Relaxed structures from a DFT study of an adlayer of chd on Ir(111)

They can include metastable forms and reference structures, such as a clean host or a free molecule. Learned potentials proposed many of the starting structures, and made any amorphous part.

A slab (C6H8Ir150), relaxed in rev-vdW-DF2 with the first 100 atoms held:
164
Lattice="13.643 0 0 -6.8215 11.8152 0 0 0 30" pbc="T T F"
Ir 1.364 0.788 6
Ir 4.093 0.788 6
Ir 6.821 0.788 6
Ir 9.55 0.788 6
Ir 12.279 0.788 6
Ir 0 3.151 6
Ir 2.729 3.151 6
Ir 5.457 3.151 6
Ir 8.186 3.151 6
Ir 10.914 3.151 6
Ir -1.364 5.514 6
Ir 1.364 5.514 6
Ir 4.093 5.514 6
Ir 6.822 5.514 6
Ir 9.55 5.514 6
Ir -2.729 7.877 6
Ir 0 7.877 6
Ir 2.729 7.877 6
Ir 5.457 7.877 6
Ir 8.186 7.877 6
Ir -4.093 10.24 6
Ir -1.364 10.24 6
Ir 1.364 10.24 6
Ir 4.093 10.24 6
Ir 6.822 10.24 6
Ir 0 0 8.228
Ir 2.729 0 8.228
Ir 5.457 0 8.228
Ir 8.186 0 8.228
Ir 10.914 0 8.228
Ir -1.364 2.363 8.228
Ir 1.364 2.363 8.228
Ir 4.093 2.363 8.228
Ir 6.822 2.363 8.228
Ir 9.55 2.363 8.228
Ir -2.729 4.726 8.228
Ir 0 4.726 8.228
Ir 2.729 4.726 8.228
Ir 5.457 4.726 8.228
Ir 8.186 4.726 8.228
Ir -4.093 7.089 8.228
Ir -1.364 7.089 8.228
Ir 1.364 7.089 8.228
Ir 4.093 7.089 8.228
Ir 6.821 7.089 8.228
Ir -5.457 9.452 8.228
Ir -2.729 9.452 8.228
Ir 0 9.452 8.228
Ir 2.729 9.452 8.228
Ir 5.457 9.452 8.228
Ir 0 1.575 10.456
Ir 2.729 1.575 10.456
Ir 5.457 1.575 10.456
Ir 8.186 1.575 10.456
Ir 10.914 1.575 10.456
Ir -1.364 3.938 10.456
Ir 1.364 3.938 10.456
Ir 4.093 3.938 10.456
Ir 6.822 3.938 10.456
Ir 9.55 3.938 10.456
Ir -2.729 6.301 10.456
Ir 0 6.301 10.456
Ir 2.729 6.301 10.456
Ir 5.457 6.301 10.456
Ir 8.186 6.301 10.456
Ir -4.093 8.665 10.456
Ir -1.364 8.665 10.456
Ir 1.364 8.665 10.456
Ir 4.093 8.665 10.456
Ir 6.821 8.665 10.456
Ir -5.457 11.027 10.456
Ir -2.729 11.027 10.456
Ir 0 11.027 10.456
Ir 2.729 11.027 10.456
Ir 5.457 11.027 10.456
Ir 1.364 0.788 12.684
Ir 4.093 0.788 12.684
Ir 6.821 0.788 12.684
Ir 9.55 0.788 12.684
Ir 12.279 0.788 12.684
Ir 0 3.151 12.684
Ir 2.729 3.151 12.684
Ir 5.457 3.151 12.684
Ir 8.186 3.151 12.684
Ir 10.914 3.151 12.684
Ir -1.364 5.514 12.684
Ir 1.364 5.514 12.684
Ir 4.093 5.514 12.684
Ir 6.822 5.514 12.684
Ir 9.55 5.514 12.684
Ir -2.729 7.877 12.684
Ir 0 7.877 12.684
Ir 2.729 7.877 12.684
Ir 5.457 7.877 12.684
Ir 8.186 7.877 12.684
Ir -4.093 10.24 12.684
Ir -1.364 10.24 12.684
Ir 1.364 10.24 12.684
Ir 4.093 10.24 12.684
Ir 6.822 10.24 12.684
Ir 2.735 -0.001 14.901
Ir 8.182 -0.001 14.937
Ir 13.641 0 14.9
Ir 6.834 2.349 14.914
Ir -1.364 2.363 14.9
Ir 1.369 2.361 14.896
Ir 4.107 2.356 14.913
Ir 9.544 2.354 14.91
Ir -2.727 4.722 14.9
Ir 0.004 4.726 14.896
Ir 2.734 4.724 14.897
Ir 5.462 4.721 14.903
Ir 8.189 4.719 14.897
Ir -4.092 7.087 14.899
Ir -1.362 7.086 14.897
Ir 1.366 7.097 14.908
Ir 4.093 7.092 14.903
Ir 6.822 7.088 14.902
Ir -5.457 9.452 14.9
Ir -2.722 9.452 14.894
Ir 0.003 9.461 14.913
Ir 2.723 9.467 14.913
Ir 5.453 9.454 14.899
Ir -1.339 11.804 14.931
Ir 4.08 11.811 14.912
Ir 0.014 1.579 17.085
Ir 2.724 1.577 17.085
Ir 5.442 1.592 17.084
Ir 10.957 1.596 17.064
Ir -1.356 3.944 17.084
Ir 1.367 3.937 17.083
Ir 4.088 3.946 17.087
Ir 6.822 3.949 17.082
Ir 9.557 3.962 17.083
Ir -2.73 6.298 17.086
Ir -0.002 6.293 17.085
Ir 2.731 6.296 17.085
Ir 5.457 6.303 17.089
Ir 8.184 6.302 17.083
Ir -1.387 8.637 17.076
Ir 1.364 8.624 17.072
Ir -4.099 8.66 17.083
Ir 4.104 8.66 17.084
Ir 6.821 8.664 17.084
Ir -5.465 11.027 17.087
Ir -2.766 11.014 17.074
Ir 5.465 11.022 17.083
Ir 8.22 1.608 17.182
Ir 2.747 11.053 17.177
Ir -0.048 10.998 17.261
C 8.668 1.162 19.232
H 5.607 1.382 19.206
C 2.151 11.502 19.198
C 0.951 10.656 19.276
C -0.368 11.195 19.416
H 9.577 1.732 19.483
H 1.105 9.591 19.493
H -1.146 10.479 19.695
H 2.999 11.16 19.812
C 6.244 0.786 19.929
C 7.545 1.534 20.195
H 7.375 2.622 20.185
H 5.615 0.749 20.836
H 7.895 1.274 21.214

A slab (C6H8Ir150), relaxed in rev-vdW-DF2 with the first 100 atoms held:
164
Lattice="13.643 0 0 -6.8215 11.8152 0 0 0 30" pbc="T T F"
Ir 1.364 0.788 6
Ir 4.093 0.788 6
Ir 6.821 0.788 6
Ir 9.55 0.788 6
Ir 12.279 0.788 6
Ir 0 3.151 6
Ir 2.729 3.151 6
Ir 5.457 3.151 6
Ir 8.186 3.151 6
Ir 10.914 3.151 6
Ir -1.364 5.514 6
Ir 1.364 5.514 6
Ir 4.093 5.514 6
Ir 6.822 5.514 6
Ir 9.55 5.514 6
Ir -2.729 7.877 6
Ir 0 7.877 6
Ir 2.729 7.877 6
Ir 5.457 7.877 6
Ir 8.186 7.877 6
Ir -4.093 10.24 6
Ir -1.364 10.24 6
Ir 1.364 10.24 6
Ir 4.093 10.24 6
Ir 6.822 10.24 6
Ir 0 0 8.228
Ir 2.729 0 8.228
Ir 5.457 0 8.228
Ir 8.186 0 8.228
Ir 10.914 0 8.228
Ir -1.364 2.363 8.228
Ir 1.364 2.363 8.228
Ir 4.093 2.363 8.228
Ir 6.822 2.363 8.228
Ir 9.55 2.363 8.228
Ir -2.729 4.726 8.228
Ir 0 4.726 8.228
Ir 2.729 4.726 8.228
Ir 5.457 4.726 8.228
Ir 8.186 4.726 8.228
Ir -4.093 7.089 8.228
Ir -1.364 7.089 8.228
Ir 1.364 7.089 8.228
Ir 4.093 7.089 8.228
Ir 6.821 7.089 8.228
Ir -5.457 9.452 8.228
Ir -2.729 9.452 8.228
Ir 0 9.452 8.228
Ir 2.729 9.452 8.228
Ir 5.457 9.452 8.228
Ir 0 1.575 10.456
Ir 2.729 1.575 10.456
Ir 5.457 1.575 10.456
Ir 8.186 1.575 10.456
Ir 10.914 1.575 10.456
Ir -1.364 3.938 10.456
Ir 1.364 3.938 10.456
Ir 4.093 3.938 10.456
Ir 6.822 3.938 10.456
Ir 9.55 3.938 10.456
Ir -2.729 6.301 10.456
Ir 0 6.301 10.456
Ir 2.729 6.301 10.456
Ir 5.457 6.301 10.456
Ir 8.186 6.301 10.456
Ir -4.093 8.665 10.456
Ir -1.364 8.665 10.456
Ir 1.364 8.665 10.456
Ir 4.093 8.665 10.456
Ir 6.821 8.665 10.456
Ir -5.457 11.027 10.456
Ir -2.729 11.027 10.456
Ir 0 11.027 10.456
Ir 2.729 11.027 10.456
Ir 5.457 11.027 10.456
Ir 1.364 0.788 12.684
Ir 4.093 0.788 12.684
Ir 6.821 0.788 12.684
Ir 9.55 0.788 12.684
Ir 12.279 0.788 12.684
Ir 0 3.151 12.684
Ir 2.729 3.151 12.684
Ir 5.457 3.151 12.684
Ir 8.186 3.151 12.684
Ir 10.914 3.151 12.684
Ir -1.364 5.514 12.684
Ir 1.364 5.514 12.684
Ir 4.093 5.514 12.684
Ir 6.822 5.514 12.684
Ir 9.55 5.514 12.684
Ir -2.729 7.877 12.684
Ir 0 7.877 12.684
Ir 2.729 7.877 12.684
Ir 5.457 7.877 12.684
Ir 8.186 7.877 12.684
Ir -4.093 10.24 12.684
Ir -1.364 10.24 12.684
Ir 1.364 10.24 12.684
Ir 4.093 10.24 12.684
Ir 6.822 10.24 12.684
Ir 2.732 0 14.934
Ir 8.184 -0.001 14.901
Ir 1.377 2.349 14.915
Ir -1.36 2.358 14.902
Ir 4.085 2.353 14.917
Ir 6.816 2.359 14.905
Ir 9.549 2.359 14.898
Ir 0.002 4.72 14.899
Ir 2.731 4.718 14.898
Ir 5.457 4.721 14.9
Ir 8.183 4.723 14.898
Ir 10.913 4.723 14.895
Ir -4.094 7.093 14.902
Ir -1.367 7.09 14.899
Ir 1.365 7.087 14.901
Ir 4.095 7.088 14.9
Ir 6.825 7.091 14.903
Ir -5.453 9.472 14.922
Ir -2.733 9.467 14.916
Ir -0.004 9.453 14.897
Ir 2.731 9.451 14.9
Ir 5.466 9.454 14.901
Ir -6.8 11.806 14.923
Ir -1.376 11.809 14.916
Ir 4.098 11.813 14.903
Ir -0.046 1.592 17.059
Ir 5.472 1.582 17.079
Ir 8.184 1.575 17.087
Ir 10.901 1.577 17.084
Ir -1.371 3.94 17.082
Ir 6.82 3.936 17.087
Ir 9.547 3.936 17.083
Ir 1.357 3.962 17.076
Ir 4.096 3.955 17.085
Ir -2.73 6.295 17.083
Ir -0.004 6.299 17.087
Ir 2.728 6.301 17.083
Ir 5.455 6.303 17.088
Ir 8.181 6.287 17.085
Ir -4.102 8.614 17.06
Ir -1.346 8.645 17.076
Ir 1.365 8.662 17.083
Ir 4.09 8.663 17.086
Ir 6.803 8.652 17.087
Ir 0.013 11.021 17.08
Ir 2.729 11.025 17.088
Ir 5.439 11.017 17.084
Ir 2.727 1.603 17.18
Ir -2.706 11.01 17.184
Ir -5.449 11.035 17.276
C 1.526 0.133 19.317
C 2.328 1.391 19.272
C -4.595 10.707 19.314
C -3.102 10.753 19.27
H 1.707 2.261 19.526
H -2.674 9.772 19.517
H 0.511 0.172 19.727
H -5.081 9.819 19.729
H 5.389 0.142 19.924
H 4.25 2.185 19.858
C 4.324 0.015 20.172
C 3.579 1.363 20.153
H 3.247 1.603 21.181
H -2.52 11.423 21.201

A slab (C12H16Ir150), relaxed in rev-vdW-DF2 with the first 100 atoms held:
178
Lattice="13.643 0 0 -6.8215 11.8152 0 0 0 30" pbc="T T F"
Ir 1.364 0.788 6
Ir 4.093 0.788 6
Ir 6.821 0.788 6
Ir 9.55 0.788 6
Ir 12.279 0.788 6
Ir 0 3.151 6
Ir 2.729 3.151 6
Ir 5.457 3.151 6
Ir 8.186 3.151 6
Ir 10.914 3.151 6
Ir -1.364 5.514 6
Ir 1.364 5.514 6
Ir 4.093 5.514 6
Ir 6.822 5.514 6
Ir 9.55 5.514 6
Ir -2.729 7.877 6
Ir 0 7.877 6
Ir 2.729 7.877 6
Ir 5.457 7.877 6
Ir 8.186 7.877 6
Ir -4.093 10.24 6
Ir -1.364 10.24 6
Ir 1.364 10.24 6
Ir 4.093 10.24 6
Ir 6.822 10.24 6
Ir 0 0 8.228
Ir 2.729 0 8.228
Ir 5.457 0 8.228
Ir 8.186 0 8.228
Ir 10.914 0 8.228
Ir -1.364 2.363 8.228
Ir 1.364 2.363 8.228
Ir 4.093 2.363 8.228
Ir 6.822 2.363 8.228
Ir 9.55 2.363 8.228
Ir -2.729 4.726 8.228
Ir 0 4.726 8.228
Ir 2.729 4.726 8.228
Ir 5.457 4.726 8.228
Ir 8.186 4.726 8.228
Ir -4.093 7.089 8.228
Ir -1.364 7.089 8.228
Ir 1.364 7.089 8.228
Ir 4.093 7.089 8.228
Ir 6.821 7.089 8.228
Ir -5.457 9.452 8.228
Ir -2.729 9.452 8.228
Ir 0 9.452 8.228
Ir 2.729 9.452 8.228
Ir 5.457 9.452 8.228
Ir 0 1.575 10.456
Ir 2.729 1.575 10.456
Ir 5.457 1.575 10.456
Ir 8.186 1.575 10.456
Ir 10.914 1.575 10.456
Ir -1.364 3.938 10.456
Ir 1.364 3.938 10.456
Ir 4.093 3.938 10.456
Ir 6.822 3.938 10.456
Ir 9.55 3.938 10.456
Ir -2.729 6.301 10.456
Ir 0 6.301 10.456
Ir 2.729 6.301 10.456
Ir 5.457 6.301 10.456
Ir 8.186 6.301 10.456
Ir -4.093 8.665 10.456
Ir -1.364 8.665 10.456
Ir 1.364 8.665 10.456
Ir 4.093 8.665 10.456
Ir 6.821 8.665 10.456
Ir -5.457 11.027 10.456
Ir -2.729 11.027 10.456
Ir 0 11.027 10.456
Ir 2.729 11.027 10.456
Ir 5.457 11.027 10.456
Ir 1.364 0.788 12.684
Ir 4.093 0.788 12.684
Ir 6.821 0.788 12.684
Ir 9.55 0.788 12.684
Ir 12.279 0.788 12.684
Ir 0 3.151 12.684
Ir 2.729 3.151 12.684
Ir 5.457 3.151 12.684
Ir 8.186 3.151 12.684
Ir 10.914 3.151 12.684
Ir -1.364 5.514 12.684
Ir 1.364 5.514 12.684
Ir 4.093 5.514 12.684
Ir 6.822 5.514 12.684
Ir 9.55 5.514 12.684
Ir -2.729 7.877 12.684
Ir 0 7.877 12.684
Ir 2.729 7.877 12.684
Ir 5.457 7.877 12.684
Ir 8.186 7.877 12.684
Ir -4.093 10.24 12.684
Ir -1.364 10.24 12.684
Ir 1.364 10.24 12.684
Ir 4.093 10.24 12.684
Ir 6.822 10.24 12.684
Ir -1.365 2.363 14.894
Ir 1.369 2.364 14.891
Ir 4.108 2.36 14.907
Ir 6.832 2.35 14.907
Ir 9.539 2.357 14.907
Ir 0.005 4.728 14.894
Ir 2.739 4.728 14.893
Ir 5.465 4.736 14.91
Ir 8.184 4.731 14.905
Ir 10.911 4.724 14.891
Ir -1.366 7.086 14.896
Ir 1.371 7.096 14.906
Ir 4.109 7.091 14.91
Ir 6.823 7.094 14.931
Ir 9.534 7.084 14.909
Ir -2.733 9.446 14.901
Ir 5.462 9.448 14.911
Ir 8.165 9.435 14.926
Ir 0.001 9.459 14.906
Ir 2.728 9.462 14.914
Ir -4.089 11.812 14.899
Ir -1.34 11.803 14.922
Ir 1.36 11.812 14.931
Ir 4.078 11.811 14.905
Ir 6.819 11.812 14.889
Ir 0.013 1.586 17.079
Ir 2.727 1.586 17.083
Ir 5.439 1.581 17.076
Ir 10.954 1.598 17.062
Ir -1.355 3.944 17.078
Ir 1.368 3.939 17.079
Ir 4.08 3.939 17.085
Ir 6.82 3.903 17.056
Ir 9.574 3.946 17.076
Ir -2.721 6.292 17.078
Ir -0.001 6.292 17.085
Ir 2.722 6.29 17.081
Ir -1.38 8.637 17.075
Ir 1.362 8.623 17.066
Ir -4.077 8.664 17.074
Ir 4.069 8.679 17.065
Ir -2.761 11.02 17.071
Ir -5.455 11.068 17.075
Ir 5.456 11.056 17.069
Ir 8.214 1.601 17.185
Ir 5.469 6.276 17.173
Ir 8.193 6.263 17.182
Ir 2.745 11.055 17.172
Ir 6.825 8.72 17.267
Ir -0.05 10.999 17.262
C 8.667 1.151 19.231
H 5.602 1.369 19.246
C 7.577 6.093 19.23
C 6.145 6.563 19.195
C 2.151 11.49 19.193
C 6.014 8.027 19.273
H -4.349 8.647 19.265
C 0.949 10.645 19.27
C 7.138 8.898 19.426
C -0.368 11.185 19.419
H 9.578 1.719 19.479
H 7.616 5.019 19.474
H 5.011 8.426 19.476
H 1.101 9.578 19.477
H 6.906 9.933 19.697
H -1.147 10.467 19.693
H 5.426 6.003 19.815
H 2.994 11.149 19.815
C 6.247 0.77 19.952
C 8.453 8.377 19.964
C 7.553 1.515 20.209
H 7.382 2.603 20.208
H 9.481 6.477 20.197
C 8.453 6.871 20.208
H 5.638 0.717 20.872
H -4.945 8.924 20.892
H 7.915 1.249 21.223
H 8.046 6.681 21.223

A slab (C12H16Ir150), relaxed in rev-vdW-DF2 with the first 100 atoms held:
178
Lattice="13.643 0 0 -6.8215 11.8152 0 0 0 30" pbc="T T F"
Ir 1.364 0.788 6
Ir 4.093 0.788 6
Ir 6.821 0.788 6
Ir 9.55 0.788 6
Ir 12.279 0.788 6
Ir 0 3.151 6
Ir 2.729 3.151 6
Ir 5.457 3.151 6
Ir 8.186 3.151 6
Ir 10.914 3.151 6
Ir -1.364 5.514 6
Ir 1.364 5.514 6
Ir 4.093 5.514 6
Ir 6.822 5.514 6
Ir 9.55 5.514 6
Ir -2.729 7.877 6
Ir 0 7.877 6
Ir 2.729 7.877 6
Ir 5.457 7.877 6
Ir 8.186 7.877 6
Ir -4.093 10.24 6
Ir -1.364 10.24 6
Ir 1.364 10.24 6
Ir 4.093 10.24 6
Ir 6.822 10.24 6
Ir 0 0 8.228
Ir 2.729 0 8.228
Ir 5.457 0 8.228
Ir 8.186 0 8.228
Ir 10.914 0 8.228
Ir -1.364 2.363 8.228
Ir 1.364 2.363 8.228
Ir 4.093 2.363 8.228
Ir 6.822 2.363 8.228
Ir 9.55 2.363 8.228
Ir -2.729 4.726 8.228
Ir 0 4.726 8.228
Ir 2.729 4.726 8.228
Ir 5.457 4.726 8.228
Ir 8.186 4.726 8.228
Ir -4.093 7.089 8.228
Ir -1.364 7.089 8.228
Ir 1.364 7.089 8.228
Ir 4.093 7.089 8.228
Ir 6.821 7.089 8.228
Ir -5.457 9.452 8.228
Ir -2.729 9.452 8.228
Ir 0 9.452 8.228
Ir 2.729 9.452 8.228
Ir 5.457 9.452 8.228
Ir 0 1.575 10.456
Ir 2.729 1.575 10.456
Ir 5.457 1.575 10.456
Ir 8.186 1.575 10.456
Ir 10.914 1.575 10.456
Ir -1.364 3.938 10.456
Ir 1.364 3.938 10.456
Ir 4.093 3.938 10.456
Ir 6.822 3.938 10.456
Ir 9.55 3.938 10.456
Ir -2.729 6.301 10.456
Ir 0 6.301 10.456
Ir 2.729 6.301 10.456
Ir 5.457 6.301 10.456
Ir 8.186 6.301 10.456
Ir -4.093 8.665 10.456
Ir -1.364 8.665 10.456
Ir 1.364 8.665 10.456
Ir 4.093 8.665 10.456
Ir 6.821 8.665 10.456
Ir -5.457 11.027 10.456
Ir -2.729 11.027 10.456
Ir 0 11.027 10.456
Ir 2.729 11.027 10.456
Ir 5.457 11.027 10.456
Ir 1.364 0.788 12.684
Ir 4.093 0.788 12.684
Ir 6.821 0.788 12.684
Ir 9.55 0.788 12.684
Ir 12.279 0.788 12.684
Ir 0 3.151 12.684
Ir 2.729 3.151 12.684
Ir 5.457 3.151 12.684
Ir 8.186 3.151 12.684
Ir 10.914 3.151 12.684
Ir -1.364 5.514 12.684
Ir 1.364 5.514 12.684
Ir 4.093 5.514 12.684
Ir 6.822 5.514 12.684
Ir 9.55 5.514 12.684
Ir -2.729 7.877 12.684
Ir 0 7.877 12.684
Ir 2.729 7.877 12.684
Ir 5.457 7.877 12.684
Ir 8.186 7.877 12.684
Ir -4.093 10.24 12.684
Ir -1.364 10.24 12.684
Ir 1.364 10.24 12.684
Ir 4.093 10.24 12.684
Ir 6.822 10.24 12.684
Ir 6.831 2.35 14.903
Ir -1.364 2.363 14.895
Ir 1.37 2.361 14.889
Ir 4.107 2.355 14.903
Ir 9.541 2.355 14.902
Ir 0.004 4.725 14.892
Ir 2.74 4.727 14.891
Ir 5.457 4.741 14.928
Ir 8.18 4.726 14.896
Ir 10.913 4.723 14.896
Ir -1.362 7.087 14.889
Ir 1.373 7.099 14.909
Ir 4.1 7.1 14.914
Ir 6.796 7.093 14.947
Ir 9.543 7.089 14.9
Ir 5.456 9.444 14.908
Ir 8.177 9.448 14.908
Ir -2.724 9.452 14.892
Ir 0.007 9.46 14.909
Ir 2.732 9.463 14.933
Ir -4.088 11.81 14.895
Ir -1.337 11.801 14.927
Ir 1.361 11.811 14.931
Ir 4.079 11.807 14.906
Ir 6.82 11.811 14.893
Ir 0.016 1.584 17.079
Ir 2.722 1.573 17.081
Ir 5.445 1.583 17.074
Ir 10.952 1.603 17.059
Ir -1.356 3.944 17.078
Ir 1.364 3.929 17.08
Ir 4.07 3.911 17.077
Ir 6.839 3.913 17.066
Ir 9.561 3.956 17.08
Ir -2.72 6.297 17.083
Ir -0.007 6.292 17.081
Ir 2.693 6.275 17.066
Ir 8.216 6.298 17.077
Ir -1.385 8.636 17.076
Ir 1.355 8.621 17.068
Ir -4.088 8.662 17.077
Ir -5.453 11.039 17.079
Ir -2.76 11.016 17.07
Ir 5.461 11.066 17.06
Ir 8.216 1.604 17.188
Ir 4.118 8.666 17.153
Ir 6.832 8.702 17.183
Ir 2.748 11.061 17.163
Ir 5.46 6.238 17.28
Ir -0.049 10.999 17.262
C 8.678 1.144 19.23
C 4.792 8.367 19.188
C 6.218 8.854 19.232
C 2.163 11.483 19.188
H 5.608 1.356 19.261
H 7.964 6.313 19.254
C 4.676 6.903 19.279
C 0.96 10.638 19.265
C 5.809 6.042 19.433
C -0.357 11.177 19.42
H 9.59 1.712 19.477
H 3.679 6.494 19.486
H 1.111 9.569 19.469
H 6.247 9.927 19.478
H 5.584 5.006 19.706
H -1.137 10.459 19.692
H 4.064 8.924 19.802
H 3.005 11.144 19.813
C 6.26 0.761 19.96
C 7.123 6.575 19.957
C 7.566 1.509 20.21
H 7.396 2.598 20.204
C 7.107 8.081 20.203
H 8.13 8.486 20.186
H 5.661 0.7 20.886
H 7.383 6.031 20.883
H 7.933 1.248 21.224
H 6.705 8.264 21.221

A slab (C12H16Ir150), relaxed in rev-vdW-DF2 with the first 100 atoms held:
178
Lattice="13.643 0 0 -6.8215 11.8152 0 0 0 30" pbc="T T F"
Ir 1.364 0.788 6
Ir 4.093 0.788 6
Ir 6.821 0.788 6
Ir 9.55 0.788 6
Ir 12.279 0.788 6
Ir 0 3.151 6
Ir 2.729 3.151 6
Ir 5.457 3.151 6
Ir 8.186 3.151 6
Ir 10.914 3.151 6
Ir -1.364 5.514 6
Ir 1.364 5.514 6
Ir 4.093 5.514 6
Ir 6.822 5.514 6
Ir 9.55 5.514 6
Ir -2.729 7.877 6
Ir 0 7.877 6
Ir 2.729 7.877 6
Ir 5.457 7.877 6
Ir 8.186 7.877 6
Ir -4.093 10.24 6
Ir -1.364 10.24 6
Ir 1.364 10.24 6
Ir 4.093 10.24 6
Ir 6.822 10.24 6
Ir 0 0 8.228
Ir 2.729 0 8.228
Ir 5.457 0 8.228
Ir 8.186 0 8.228
Ir 10.914 0 8.228
Ir -1.364 2.363 8.228
Ir 1.364 2.363 8.228
Ir 4.093 2.363 8.228
Ir 6.822 2.363 8.228
Ir 9.55 2.363 8.228
Ir -2.729 4.726 8.228
Ir 0 4.726 8.228
Ir 2.729 4.726 8.228
Ir 5.457 4.726 8.228
Ir 8.186 4.726 8.228
Ir -4.093 7.089 8.228
Ir -1.364 7.089 8.228
Ir 1.364 7.089 8.228
Ir 4.093 7.089 8.228
Ir 6.821 7.089 8.228
Ir -5.457 9.452 8.228
Ir -2.729 9.452 8.228
Ir 0 9.452 8.228
Ir 2.729 9.452 8.228
Ir 5.457 9.452 8.228
Ir 0 1.575 10.456
Ir 2.729 1.575 10.456
Ir 5.457 1.575 10.456
Ir 8.186 1.575 10.456
Ir 10.914 1.575 10.456
Ir -1.364 3.938 10.456
Ir 1.364 3.938 10.456
Ir 4.093 3.938 10.456
Ir 6.822 3.938 10.456
Ir 9.55 3.938 10.456
Ir -2.729 6.301 10.456
Ir 0 6.301 10.456
Ir 2.729 6.301 10.456
Ir 5.457 6.301 10.456
Ir 8.186 6.301 10.456
Ir -4.093 8.665 10.456
Ir -1.364 8.665 10.456
Ir 1.364 8.665 10.456
Ir 4.093 8.665 10.456
Ir 6.821 8.665 10.456
Ir -5.457 11.027 10.456
Ir -2.729 11.027 10.456
Ir 0 11.027 10.456
Ir 2.729 11.027 10.456
Ir 5.457 11.027 10.456
Ir 1.364 0.788 12.684
Ir 4.093 0.788 12.684
Ir 6.821 0.788 12.684
Ir 9.55 0.788 12.684
Ir 12.279 0.788 12.684
Ir 0 3.151 12.684
Ir 2.729 3.151 12.684
Ir 5.457 3.151 12.684
Ir 8.186 3.151 12.684
Ir 10.914 3.151 12.684
Ir -1.364 5.514 12.684
Ir 1.364 5.514 12.684
Ir 4.093 5.514 12.684
Ir 6.822 5.514 12.684
Ir 9.55 5.514 12.684
Ir -2.729 7.877 12.684
Ir 0 7.877 12.684
Ir 2.729 7.877 12.684
Ir 5.457 7.877 12.684
Ir 8.186 7.877 12.684
Ir -4.093 10.24 12.684
Ir -1.364 10.24 12.684
Ir 1.364 10.24 12.684
Ir 4.093 10.24 12.684
Ir 6.822 10.24 12.684
Ir -0.001 0.009 14.908
Ir 2.724 0 14.887
Ir 8.192 0.002 14.893
Ir 10.922 0.008 14.901
Ir -1.359 2.369 14.93
Ir 1.351 2.361 14.91
Ir 4.088 2.362 14.899
Ir 6.825 2.363 14.9
Ir 9.569 2.361 14.907
Ir -2.715 4.72 14.913
Ir -0.011 4.713 14.927
Ir 2.725 4.732 14.916
Ir 5.454 4.735 14.905
Ir 8.189 4.722 14.899
Ir -1.356 7.083 14.892
Ir 1.381 7.084 14.908
Ir 4.095 7.094 14.93
Ir 6.807 7.082 14.906
Ir 9.545 7.087 14.897
Ir -2.73 9.449 14.892
Ir 0.009 9.448 14.902
Ir 2.743 9.448 14.912
Ir 5.439 9.435 14.923
Ir 8.173 9.447 14.905
Ir -1.361 11.813 14.894
Ir 2.735 1.555 17.077
Ir 5.457 1.563 17.084
Ir 8.176 1.572 17.083
Ir 1.378 3.933 17.08
Ir 4.096 3.891 17.061
Ir 6.834 3.924 17.077
Ir 9.519 3.957 17.062
Ir -2.737 6.334 17.073
Ir 0 6.337 17.074
Ir 8.19 6.3 17.076
Ir -4.088 8.667 17.084
Ir -1.368 8.671 17.079
Ir 1.332 8.691 17.067
Ir 6.843 8.661 17.076
Ir -5.436 11.015 17.076
Ir -2.728 11.025 17.078
Ir -0.004 11.035 17.079
Ir 5.465 11.02 17.051
Ir 2.709 11.053 17.073
Ir 0.012 1.54 17.188
Ir 10.927 1.556 17.172
Ir 2.743 6.275 17.17
Ir 5.464 6.259 17.181
Ir -1.364 3.997 17.27
Ir 4.089 8.707 17.269
C -0.606 1.37 19.232
C 11.606 1.847 19.195
H 1.123 3.904 19.246
C 4.849 6.084 19.228
C 3.418 6.56 19.194
C 11.483 3.312 19.274
C 3.292 8.025 19.273
H 6.577 8.632 19.261
C -1.032 4.178 19.425
C 4.42 8.892 19.425
H 13.074 0.295 19.477
H 10.483 3.715 19.485
H 4.886 5.01 19.472
H 2.292 8.428 19.483
H -1.259 5.213 19.7
H 4.187 9.926 19.7
H 10.885 1.295 19.818
H 2.703 6.007 19.825
C 0.284 3.65 19.956
C 5.735 8.367 19.96
H 1.298 1.744 20.203
C 0.273 2.145 20.211
H 6.754 6.463 20.195
C 5.727 6.86 20.206
H 0.543 4.2 20.879
H 5.986 8.911 20.888
H -0.137 1.965 21.226
H 5.319 6.673 21.22
